Relaxed structures: AlAs0.625P0.375/GaP on GaP(110)

Each layer is strained to the substrate's lattice, and an alloy is one quasirandom cell.

Bulk AlAs0.625P0.375, strained in its (110) plane (AlAs0.625P0.375), relaxed in r2SCAN+rVV10:
{"group": "Pm", "cell": {"a": 7.686, "b": 8.051, "c": 10.87, "beta": 90.0}, "sites": [["Al", "1a", 0.0004, 0, 0.0066], ["Al", "1a", 0.0061, 0, 0.5], ["Al", "1a", 0.494, 0, 0.4933], ["Al", "1a", 0.4996, 0, 0.0048], ["Al", "1b", 0.0003, 0.5, 0.4959], ["Al", "1b", 0.0063, 0.5, 0.0025], ["Al", "1b", 0.494, 0.5, 0.0007], ["Al", "1b", 0.4994, 0.5, 0.4893], ["Al", "2c", 0.2508, 0.2439, 0.7449], ["Al", "2c", 0.2556, 0.2497, 0.245], ["Al", "2c", 0.7442, 0.244, 0.2491], ["Al", "2c", 0.7493, 0.2498, 0.749], ["As", "1a", 0.7477, 0, 0.6244], ["As", "1b", 0.2524, 0.5, 0.6252], ["As", "1b", 0.7474, 0.5, 0.6246], ["As", "1b", 0.7486, 0.5, 0.1294], ["As", "2c", 0.0018, 0.2482, 0.3744], ["As", "2c", 0.0021, 0.2482, 0.8792], ["As", "2c", 0.498, 0.2482, 0.8792], ["P", "1a", 0.2516, 0, 0.1292], ["P", "1a", 0.2525, 0, 0.6244], ["P", "1a", 0.7483, 0, 0.1288], ["P", "1b", 0.2517, 0.5, 0.1295], ["P", "2c", 0.4979, 0.2482, 0.3748]]}

A superlattice of the two layers (32 Al, 20 As, 32 Ga and 44 P atoms), relaxed in r2SCAN:
128
Lattice="7.6863 0 0 0 10.87 0 0 0 31.4748" pbc="T T T"
Al 3.889 0.018 0.969
Al 7.639 0.009 0.99
As 1.931 4.078 1.017
As 5.755 4.075 1.033
Al 3.845 5.536 1.046
Al 7.685 5.497 0.982
As 1.927 9.494 1.03
P 5.758 9.489 1.016
As 3.86 1.315 3.022
As 7.669 1.317 3.041
Al 1.924 2.73 3.031
As 7.671 6.808 3.023
Al 5.723 8.225 3.027
Al 5.761 2.779 3.09
P 3.861 6.808 3.052
Al 1.965 8.174 3.08
As 1.94 4.092 5.037
P 5.745 4.093 5.047
Al 7.64 5.445 5.028
Al 3.889 5.518 5.045
P 1.935 9.477 5.044
P 5.753 9.474 5.04
Al 3.847 10.825 5.029
Al 7.683 10.804 5.038
As 3.858 1.321 7.029
As 7.671 1.322 7.032
Al 1.927 2.736 7.047
Al 5.759 2.781 7.005
P 3.859 6.805 7.039
As 7.673 6.806 7.03
Al 1.966 8.17 7.006
Al 5.723 8.213 7.046
Al 3.889 0 9.058
As 1.941 4.086 9.062
As 5.746 4.081 9.066
Al 7.684 5.486 9.059
Al 3.847 5.556 9.059
As 1.932 9.473 9.065
P 5.752 9.474 9.056
Al 7.639 10.851 9.058
As 3.859 1.318 11.089
As 7.67 1.319 11.085
Al 1.927 2.732 11.076
Al 5.759 2.78 11.127
P 3.86 6.807 11.077
As 7.672 6.81 11.085
Al 1.967 8.172 11.125
Al 5.722 8.217 11.067
As 1.941 4.09 13.083
P 5.745 4.091 13.089
Al 7.643 5.444 13.083
Al 3.887 5.519 13.069
P 1.935 9.474 13.094
P 5.752 9.471 13.077
Al 3.845 10.829 13.092
Al 7.685 10.805 13.082
As 3.852 1.334 15.09
As 7.677 1.334 15.069
Al 1.924 2.759 15.11
Al 5.761 2.792 15.064
P 3.851 6.792 15.068
As 7.681 6.798 15.091
Al 1.967 8.182 15.073
Al 5.721 8.197 15.076
P 5.758 4.078 17.038
Ga 3.845 5.447 17.031
P 1.928 9.49 17.041
P 1.928 4.08 17.054
Ga 7.685 5.417 17.088
P 5.758 9.491 17.05
Ga 3.844 10.844 17.101
Ga 7.685 10.836 17.077
P 0.001 1.352 18.976
P 3.842 1.353 18.994
Ga 1.924 2.711 18.974
Ga 5.762 2.709 18.962
P 0.001 6.785 18.993
P 3.842 6.784 18.968
Ga 1.922 8.141 18.97
Ga 5.764 8.136 18.974
P 1.921 4.065 20.901
P 5.765 4.064 20.891
Ga 0 5.424 20.909
Ga 3.843 5.423 20.893
P 1.921 9.502 20.893
P 5.765 9.501 20.896
Ga -0.001 10.864 20.9
Ga 3.843 10.86 20.908
P 3.843 1.349 22.829
P 7.685 1.349 22.826
Ga 1.922 2.708 22.824
Ga 5.764 2.709 22.819
P -0.001 6.786 22.827
P 3.843 6.784 22.819
Ga 1.921 8.144 22.818
Ga 5.764 8.145 22.823
P 1.922 4.07 24.745
P 5.764 4.069 24.741
Ga -0.001 5.428 24.748
Ga 3.843 5.429 24.748
P 1.922 9.501 24.743
Ga -0.001 10.861 24.749
Ga 3.843 10.861 24.749
P 5.764 9.5 24.751
P 0 1.353 26.67
P 3.842 1.353 26.668
Ga 1.922 2.714 26.668
Ga 5.764 2.711 26.665
P 0.001 6.784 26.671
P 3.842 6.782 26.68
Ga 1.921 8.144 26.667
Ga 5.765 8.141 26.677
P 1.92 4.068 28.594
P 5.765 4.069 28.587
Ga 3.845 5.424 28.61
Ga 7.684 5.427 28.594
P 1.921 9.508 28.583
P 5.765 9.507 28.597
Ga 3.844 10.859 28.585
Ga 7.685 10.864 28.592
P 3.85 1.343 30.504
P 7.679 1.342 30.522
Ga 1.924 2.687 30.497
Ga 5.762 2.699 30.494
P 3.849 6.799 30.532
P 7.68 6.8 30.505
Ga 1.921 8.135 30.49
Ga 5.764 8.161 30.527
